Relaxed structures from a DFT study of Hf on Ge's site at the 30° Shockley partial in Ge (Fd-3m)

They can include metastable forms and reference structures, such as a clean host or a free molecule. Learned potentials proposed many of the starting structures, and made any amorphous part.

The defect in the dipole's cell (Ge575Hf), relaxed in r2SCAN:
576
Lattice="21.4749 -19.7064 0.976 20.3655 19.7064 -0.8394 0 0 16.0607" pbc="T T T"
Ge 12.515 9.417 -0.325
Ge 28.77 10.253 -0.288
Ge 17.224 6.143 -0.158
Ge 26.489 6.967 -0.193
Ge 26.469 9.416 -0.202
Ge 14.854 10.232 -0.209
Ge 14.882 12.703 -0.186
Ge 17.277 3.685 -0.09
Ge 24.24 3.687 -0.079
Ge 24.185 6.141 -0.136
Ge 19.545 6.958 -0.132
Ge 19.525 9.416 -0.147
Ge 21.844 10.234 -0.146
Ge 21.853 12.693 -0.117
Ge 17.221 13.515 -0.123
Ge 24.168 13.515 -0.147
Ge 24.206 15.971 -0.08
Ge 21.939 2.86 -0.049
Ge 17.283 15.977 -0.048
Ge 19.623 16.808 -0.026
Ge 19.745 -0.417 0.09
Ge 15.198 0.403 0.076
Ge 22.043 0.404 0.067
Ge 19.888 -2.872 0.197
Ge 12.934 -0.431 0.155
Ge 12.97 -2.902 0.286
Ge 26.89 -2.861 0.283
Ge 29.322 -6.969 0.446
Ge 10.747 -6.303 0.456
Ge 10.741 -3.897 0.456
Ge 8.41 -7.023 0.579
Ge 31.68 -6.185 0.591
Ge 31.703 -3.727 0.585
Ge 6.142 -2.895 0.698
Ge 34.049 -2.859 0.889
Ge 6.204 -0.41 0.874
Ge 3.949 0.428 0.97
Ge 41.295 -0.426 1.102
Ge 39.011 0.415 1.157
Ge 4.232 2.885 1.2
Ge 34.241 -0.396 1.321
Ge 6.601 3.684 1.282
Ge 6.646 6.15 1.372
Ge 34.556 3.767 1.481
Ge 34.58 6.206 1.528
Ge 8.995 6.931 1.588
Ge 32.251 2.993 1.698
Ge 29.954 7.008 1.66
Ge 29.942 9.448 1.687
Ge 11.355 10.233 1.671
Ge 9.6 -0.655 1.791
Ge 11.434 2.808 1.756
Ge 13.754 3.667 1.836
Ge 13.712 6.133 1.754
Ge 27.655 6.175 1.811
Ge 16.04 6.956 1.833
Ge 16.029 9.42 1.813
Ge 25.311 10.231 1.815
Ge 25.312 12.68 1.841
Ge 18.455 2.861 1.943
Ge 25.406 2.87 1.933
Ge 20.767 3.68 1.946
Ge 27.69 3.729 1.874
Ge 20.71 6.137 1.886
Ge 23.022 6.957 1.872
Ge 23 9.411 1.858
Ge 18.358 10.236 1.857
Ge 18.376 12.697 1.887
Ge 20.702 13.517 1.901
Ge 25.519 0.412 2.044
Ge 20.756 15.976 1.973
Ge 23.078 16.808 1.952
Ge 16.285 -0.421 2.137
Ge 23.229 -0.419 2.077
Ge 30.065 -0.397 2.053
Ge 11.748 0.381 2.134
Ge 18.584 0.407 2.095
Ge 18.764 -16.818 2.181
Ge 21.087 -15.986 2.164
Ge 21.137 -13.528 2.243
Ge 21.066 -3.692 2.215
Ge 16.421 -2.877 2.227
Ge 23.377 -2.873 2.223
Ge 16.523 -12.689 2.297
Ge 23.463 -12.71 2.263
Ge 16.523 -10.239 2.327
Ge 23.478 -10.248 2.298
Ge 18.834 -9.421 2.29
Ge 18.811 -6.966 2.28
Ge 25.795 -6.972 2.332
Ge 14.172 -6.166 2.344
Ge 21.123 -6.148 2.273
Ge 14.128 -3.712 2.291
Ge 28.079 -3.687 2.338
Ge 32.224 0.638 2.35
Ge 11.894 -9.461 2.449
Ge 25.807 -9.436 2.351
Ge 28.124 -6.153 2.421
Ge 9.582 -3.011 2.43
Ge 30.4 -2.831 2.438
Ge 30.492 -10.291 2.525
Ge 11.881 -7.022 2.475
Ge 32.86 -7.001 2.621
Ge 7.254 -6.217 2.606
Ge 7.277 -3.778 2.651
Ge 35.199 -6.178 2.794
Ge 7.579 0.374 2.798
Ge 35.249 -3.709 2.877
Ge 37.614 -2.9 2.946
Ge 2.835 -0.426 2.97
Ge 0.553 0.417 3.026
Ge 37.89 -0.439 3.155
Ge 35.629 0.397 3.242
Ge 7.801 2.821 3.272
Ge 35.695 2.883 3.431
Ge 10.176 6.075 3.633
Ge 33.426 7.011 3.556
Ge 10.172 3.579 3.691
Ge 31.093 3.883 3.674
Ge 31.088 6.291 3.68
Ge 12.514 6.923 3.741
Ge 12.522 9.402 3.704
Ge 28.785 10.24 3.725
Ge 26.495 6.982 3.825
Ge 26.472 9.43 3.815
Ge 14.855 10.233 3.811
Ge 14.88 12.705 3.84
Ge 14.947 2.852 3.889
Ge 28.863 2.89 3.862
Ge 17.269 3.678 3.928
Ge 24.244 3.688 3.937
Ge 17.216 6.138 3.859
Ge 24.193 6.143 3.878
Ge 19.538 6.956 3.884
Ge 19.524 9.415 3.867
Ge 21.843 10.236 3.868
Ge 21.86 12.695 3.896
Ge 17.218 13.515 3.9
Ge 24.178 13.518 3.865
Ge 24.227 15.975 3.929
Ge 28.896 0.416 4.03
Ge 21.942 2.863 3.966
Ge 17.275 15.976 3.978
Ge 19.611 16.807 3.996
Ge 19.783 -0.415 4.098
Ge 26.63 -0.415 4.093
Ge 15.071 0.399 4.124
Ge 22.077 0.409 4.079
Ge 22.221 -16.817 4.163
Ge 17.633 -15.982 4.212
Ge 24.56 -15.987 4.191
Ge 17.592 -3.697 4.235
Ge 19.894 -2.87 4.211
Ge 12.764 -0.457 4.233
Ge 17.669 -13.524 4.284
Ge 24.619 -13.526 4.274
Ge 19.985 -12.702 4.26
Ge 26.959 -12.716 4.345
Ge 19.992 -10.244 4.294
Ge 15.365 -9.423 4.345
Ge 22.311 -9.427 4.302
Ge 15.344 -6.973 4.34
Ge 22.29 -6.968 4.29
Ge 17.649 -6.15 4.289
Ge 24.612 -6.155 4.323
Ge 24.556 -3.696 4.257
Ge 12.971 -2.904 4.308
Ge 26.871 -2.864 4.302
Ge 13.066 -10.264 4.425
Ge 26.985 -10.246 4.373
Ge 29.325 -9.436 4.5
Ge 29.334 -6.953 4.455
Ge 10.699 -6.173 4.48
Ge 10.683 -3.71 4.489
Ge 31.687 -3.607 4.506
Ge 8.405 -7.02 4.595
Ge 31.675 -6.104 4.561
Ge 6.187 -2.925 4.704
Ge 6.404 -0.459 4.819
Ge 34.08 -2.86 4.878
Ge 4.105 0.408 4.933
Ge 32.311 0.637 4.921
Ge 34.454 -0.423 5.231
Ge 41.236 -0.426 5.157
Ge 38.952 0.416 5.221
Ge 4.257 2.877 5.202
Ge 6.617 3.679 5.277
Ge 6.657 6.149 5.376
Ge 34.586 3.778 5.461
Ge 34.591 6.215 5.536
Ge 32.29 2.994 5.58
Ge 9.003 6.937 5.597
Ge 29.946 7.025 5.724
Ge 29.939 9.46 5.728
Ge 11.347 10.268 5.672
Ge 11.403 2.79 5.788
Ge 13.703 6.116 5.779
Ge 27.655 6.163 5.822
Ge 16.029 9.412 5.829
Ge 25.306 10.235 5.831
Ge 30.27 -0.363 5.938
Ge 13.737 3.646 5.861
Ge 27.698 3.709 5.864
Ge 20.711 6.139 5.898
Ge 16.034 6.946 5.852
Ge 23.022 6.958 5.883
Ge 22.998 9.412 5.872
Ge 18.36 10.23 5.873
Ge 18.383 12.691 5.9
Ge 25.305 12.681 5.863
Ge 20.709 13.516 5.913
Ge 18.458 2.863 5.955
Ge 25.407 2.869 5.952
Ge 20.767 3.683 5.96
Ge 20.766 15.975 5.98
Ge 23.091 16.809 5.958
Ge 16.317 -0.423 6.103
Ge 23.217 -0.418 6.118
Ge 18.604 0.409 6.079
Ge 25.506 0.413 6.093
Ge 18.757 -16.816 6.203
Ge 21.081 -15.983 6.186
Ge 21.063 -3.691 6.233
Ge 16.425 -2.878 6.234
Ge 23.373 -2.872 6.242
Ge 21.134 -13.524 6.261
Ge 16.531 -12.682 6.306
Ge 23.461 -12.701 6.281
Ge 16.526 -10.233 6.341
Ge 23.481 -10.239 6.314
Ge 18.837 -9.417 6.307
Ge 18.81 -6.964 6.3
Ge 25.806 -6.958 6.346
Ge 21.122 -6.147 6.291
Ge 14.134 -3.715 6.313
Ge 28.104 -3.66 6.346
Ge 11.574 0.354 6.259
Ge 11.895 -9.462 6.436
Ge 25.812 -9.424 6.367
Ge 11.885 -7.026 6.438
Ge 14.177 -6.168 6.352
Ge 28.14 -6.132 6.429
Ge 30.438 -2.798 6.428
Ge 30.495 -10.283 6.536
Ge 32.84 -6.95 6.613
Ge 7.247 -6.222 6.628
Ge 9.549 -3 6.58
Ge 7.255 -3.786 6.7
Ge 35.187 -6.162 6.813
Ge 35.231 -3.692 6.903
Ge 2.908 -0.423 6.925
Ge 7.393 0.413 6.924
Ge 37.593 -2.889 6.969
Ge 0.626 0.419 6.991
Ge 37.769 -0.419 7.214
Ge 9.529 -0.648 7.257
Ge 35.476 0.453 7.314
Ge 7.765 2.846 7.305
Ge 35.663 2.92 7.453
Ge 33.432 7.017 7.568
Ge 10.154 3.589 7.712
Ge 31.146 3.721 7.659
Ge 10.167 6.083 7.651
Ge 31.134 6.179 7.68
Ge 12.515 9.421 7.707
Ge 28.769 10.256 7.743
Ge 12.506 6.936 7.752
Ge 26.485 6.976 7.829
Ge 26.467 9.422 7.825
Ge 14.855 10.234 7.822
Ge 14.883 12.704 7.845
Ge 29.069 0.45 7.945
Ge 14.964 2.849 7.903
Ge 28.863 2.9 7.865
Ge 17.277 3.685 7.943
Ge 24.237 3.689 7.949
Ge 17.224 6.143 7.875
Ge 24.183 6.143 7.893
Ge 19.545 6.959 7.901
Ge 19.526 9.417 7.885
Ge 21.845 10.236 7.886
Ge 21.853 12.694 7.915
Ge 17.223 13.515 7.907
Ge 24.168 13.517 7.886
Ge 21.936 2.862 7.98
Ge 17.287 15.976 7.981
Ge 24.206 15.973 7.952
Ge 19.627 16.808 8.003
Ge 19.737 -0.417 8.121
Ge 26.761 -0.406 8.068
Ge 15.197 0.402 8.109
Ge 22.032 0.406 8.097
Ge 22.239 -16.815 8.17
Ge 17.621 -15.979 8.232
Ge 24.576 -15.987 8.195
Ge 19.888 -2.871 8.228
Ge 12.933 -0.431 8.187
Ge 17.664 -13.52 8.301
Ge 24.627 -13.526 8.281
Ge 19.982 -12.7 8.277
Ge 19.995 -10.242 8.31
Ge 22.315 -9.422 8.318
Ge 22.299 -6.963 8.304
Ge 17.639 -6.148 8.306
Ge 24.622 -6.145 8.336
Ge 17.585 -3.693 8.253
Ge 24.567 -3.685 8.268
Ge 12.97 -2.902 8.317
Ge 26.89 -2.859 8.311
Ge 26.968 -12.721 8.353
Ge 13.05 -10.243 8.44
Ge 26.989 -10.248 8.385
Ge 15.361 -9.426 8.36
Ge 15.333 -6.976 8.357
Ge 29.326 -9.43 8.513
Ge 29.331 -6.944 8.47
Ge 10.747 -6.302 8.486
Ge 10.74 -3.896 8.487
Ge 31.673 -3.585 8.528
Ge 8.409 -7.02 8.61
Ge 31.666 -6.085 8.577
Ge 6.143 -2.895 8.729
Ge 34.052 -2.832 8.906
Ge 6.204 -0.409 8.905
Ge 3.948 0.429 9.001
Ge 41.316 -0.426 9.124
Ge 39.04 0.419 9.173
Ge 4.234 2.888 9.23
Ge 34.307 -0.381 9.323
Ge 6.603 3.688 9.312
Ge 6.648 6.155 9.402
Ge 34.574 3.782 9.505
Ge 34.59 6.218 9.556
Ge 8.997 6.94 9.617
Ge 32.262 3.04 9.705
Ge 29.955 7.017 9.691
Ge 29.942 9.454 9.718
Ge 11.347 10.27 9.685
Ge 9.599 -0.654 9.824
Ge 11.434 2.809 9.787
Ge 13.712 6.134 9.785
Ge 27.657 6.177 9.822
Ge 16.029 9.422 9.844
Ge 25.312 10.23 9.847
Ge 13.754 3.668 9.868
Ge 27.694 3.731 9.867
Ge 20.711 6.137 9.917
Ge 16.04 6.958 9.865
Ge 23.024 6.957 9.903
Ge 23.001 9.411 9.889
Ge 18.358 10.237 9.889
Ge 18.375 12.699 9.919
Ge 25.313 12.679 9.872
Ge 20.702 13.519 9.932
Ge 30.101 -0.362 10.035
Ge 25.534 0.413 10.047
Ge 18.456 2.861 9.974
Ge 25.411 2.871 9.955
Ge 20.768 3.681 9.977
Ge 20.755 15.977 10.005
Ge 23.077 16.809 9.984
Ge 23.239 -0.415 10.093
Ge 18.584 0.407 10.128
Ge 18.771 -16.814 10.208
Ge 21.092 -15.983 10.193
Ge 21.07 -3.688 10.246
Ge 16.285 -0.422 10.169
Ge 11.747 0.382 10.166
Ge 21.141 -13.524 10.272
Ge 16.531 -12.68 10.326
Ge 23.467 -12.705 10.293
Ge 23.483 -10.243 10.328
Ge 18.838 -9.416 10.32
Ge 18.814 -6.962 10.31
Ge 21.126 -6.144 10.302
Ge 14.129 -3.711 10.322
Ge 16.421 -2.877 10.259
Ge 23.383 -2.869 10.255
Ge 32.284 0.676 10.263
Ge 16.527 -10.232 10.356
Ge 25.812 -9.428 10.38
Ge 25.801 -6.962 10.362
Ge 14.173 -6.165 10.375
Ge 28.13 -6.138 10.447
Ge 28.091 -3.67 10.365
Ge 11.896 -9.458 10.479
Ge 11.882 -7.02 10.506
Ge 9.582 -3.011 10.462
Ge 30.408 -2.793 10.46
Ge 30.493 -10.279 10.55
Ge 32.844 -6.946 10.621
Ge 7.255 -6.217 10.638
Ge 7.277 -3.778 10.683
Ge 35.195 -6.163 10.817
Ge 7.578 0.375 10.83
Ge 35.243 -3.695 10.9
Ge 37.616 -2.896 10.971
Ge 2.834 -0.425 11.003
Ge 0.551 0.417 11.061
Ge 37.935 -0.441 11.169
Ge 35.692 0.408 11.24
Ge 7.801 2.823 11.302
Ge 35.703 2.89 11.459
Ge 33.43 7.014 11.585
Ge 10.172 3.582 11.72
Ge 31.096 3.887 11.697
Ge 10.176 6.079 11.661
Ge 31.093 6.293 11.709
Ge 12.516 9.419 11.72
Ge 12.511 6.935 11.764
Ge 26.502 6.971 11.849
Ge 26.476 9.421 11.843
Ge 14.852 10.24 11.839
Ge 28.787 10.237 11.758
Ge 14.948 2.852 11.92
Ge 28.846 2.937 11.867
Ge 17.217 6.138 11.89
Ge 24.197 6.141 11.907
Ge 19.539 6.956 11.916
Ge 19.524 9.415 11.898
Ge 21.844 10.236 11.899
Ge 14.873 12.713 11.866
Ge 21.859 12.695 11.927
Ge 17.213 13.519 11.93
Ge 24.178 13.516 11.897
Ge 28.904 0.488 11.995
Ge 21.948 2.862 11.994
Ge 17.27 3.678 11.959
Ge 24.25 3.686 11.964
Ge 17.269 15.98 12.009
Ge 24.226 15.975 11.961
Ge 19.606 16.809 12.028
Ge 19.793 -0.414 12.125
Ge 26.649 -0.398 12.096
Ge 22.09 0.408 12.102
Ge 22.221 -16.816 12.194
Ge 17.639 -15.975 12.241
Ge 24.561 -15.987 12.222
Ge 19.897 -2.869 12.241
Ge 15.072 0.4 12.156
Ge 17.674 -13.519 12.313
Ge 24.619 -13.525 12.304
Ge 19.989 -12.699 12.29
Ge 19.994 -10.24 12.324
Ge 22.314 -9.424 12.332
Ge 22.294 -6.965 12.32
Ge 17.651 -6.149 12.319
Ge 17.595 -3.695 12.266
Ge 24.569 -3.689 12.29
Ge 12.971 -2.904 12.339
Ge 26.888 -2.852 12.333
Ge 12.765 -0.457 12.264
Ge 26.96 -12.715 12.374
Ge 26.986 -10.244 12.402
Ge 15.368 -9.421 12.375
Ge 15.346 -6.971 12.37
Ge 24.616 -6.151 12.352
Ge 13.068 -10.262 12.455
Ge 29.327 -9.432 12.529
Ge 29.333 -6.947 12.482
Ge 10.7 -6.174 12.511
Ge 10.683 -3.711 12.52
Ge 8.406 -7.022 12.627
Ge 31.669 -6.085 12.586
Ge 31.682 -3.572 12.564
Ge 6.186 -2.925 12.735
Ge 32.4 0.651 12.771
Ge 34.089 -2.837 12.905
Ge 6.401 -0.459 12.851
Ge 4.1 0.408 12.967
Ge 34.516 -0.4 13.22
Ge 41.229 -0.425 13.194
Ge 4.255 2.877 13.234
Ge 38.943 0.415 13.26
Ge 6.616 3.678 13.307
Ge 6.656 6.148 13.406
Ge 34.589 3.781 13.495
Ge 32.298 2.976 13.593
Ge 34.594 6.217 13.568
Ge 9.002 6.936 13.627
Ge 11.346 10.266 13.696
Ge 11.403 2.791 13.817
Ge 13.701 6.121 13.804
Ge 29.952 7.015 13.758
Ge 29.942 9.452 13.761
Ge 13.736 3.65 13.888
Ge 27.699 3.708 13.903
Ge 20.714 6.137 13.928
Ge 27.658 6.161 13.855
Ge 16.033 6.949 13.88
Ge 23.026 6.955 13.913
Ge 16.027 9.415 13.856
Ge 23 9.409 13.902
Ge 18.358 10.231 13.902
Ge 25.31 10.227 13.861
Ge 18.38 12.692 13.93
Ge 25.307 12.675 13.893
Ge 20.706 13.516 13.943
Hf 30.366 -0.445 13.984
Ge 18.462 2.862 13.985
Ge 25.409 2.869 13.982
Ge 20.772 3.681 13.989
Ge 20.762 15.975 14.011
Ge 23.087 16.808 13.989
Ge 16.323 -0.423 14.133
Ge 23.23 -0.416 14.143
Ge 18.612 0.408 14.108
Ge 25.522 0.413 14.114
Ge 18.753 -16.817 14.234
Ge 21.078 -15.986 14.217
Ge 21.131 -13.527 14.292
Ge 16.534 -12.681 14.337
Ge 23.457 -12.707 14.312
Ge 23.475 -10.247 14.344
Ge 18.838 -9.417 14.338
Ge 18.811 -6.963 14.33
Ge 21.124 -6.146 14.321
Ge 14.135 -3.715 14.343
Ge 21.067 -3.69 14.263
Ge 16.426 -2.878 14.264
Ge 23.377 -2.87 14.272
Ge 11.574 0.355 14.288
Ge 16.527 -10.232 14.372
Ge 25.805 -9.438 14.398
Ge 25.792 -6.976 14.377
Ge 14.178 -6.169 14.383
Ge 28.102 -3.699 14.385
Ge 11.896 -9.464 14.467
Ge 11.886 -7.028 14.469
Ge 28.121 -6.165 14.46
Ge 30.493 -10.284 14.565
Ge 32.838 -6.953 14.639
Ge 9.549 -3 14.61
Ge 30.473 -2.971 14.628
Ge 7.247 -6.223 14.659
Ge 7.255 -3.787 14.731
Ge 35.182 -6.159 14.844
Ge 35.227 -3.688 14.931
Ge 37.587 -2.886 15.003
Ge 2.901 -0.424 14.959
Ge 0.615 0.417 15.03
Ge 7.393 0.412 14.954
Ge 9.529 -0.649 15.286
Ge 37.74 -0.416 15.256
Ge 7.764 2.845 15.336
Ge 35.437 0.451 15.363
Ge 35.655 2.917 15.492
Ge 33.429 7.01 15.6
Ge 10.153 3.588 15.741
Ge 31.146 3.684 15.697
Ge 10.166 6.082 15.68
Ge 31.137 6.152 15.713
Ge 12.505 6.934 15.78
Ge 14.964 2.851 15.931
Ge 28.844 2.914 15.929
Ge 26.726 -0.403 16.128
Ge 29.01 0.471 16.054
Ge 22.234 -16.818 16.202
Ge 24.572 -15.991 16.226
Ge 17.615 -15.983 16.264
Ge 17.66 -13.524 16.333
Ge 24.623 -13.531 16.312
Ge 19.979 -12.704 16.308
Ge 19.992 -10.245 16.341
Ge 22.312 -9.426 16.349
Ge 22.296 -6.966 16.336
Ge 17.639 -6.15 16.336
Ge 17.586 -3.694 16.283
Ge 24.568 -3.688 16.299
Ge 26.963 -12.73 16.385
Ge 26.982 -10.26 16.417
Ge 15.36 -9.43 16.391
Ge 15.333 -6.979 16.388
Ge 24.618 -6.15 16.368
Ge 13.049 -10.249 16.471
Ge 29.319 -9.449 16.546
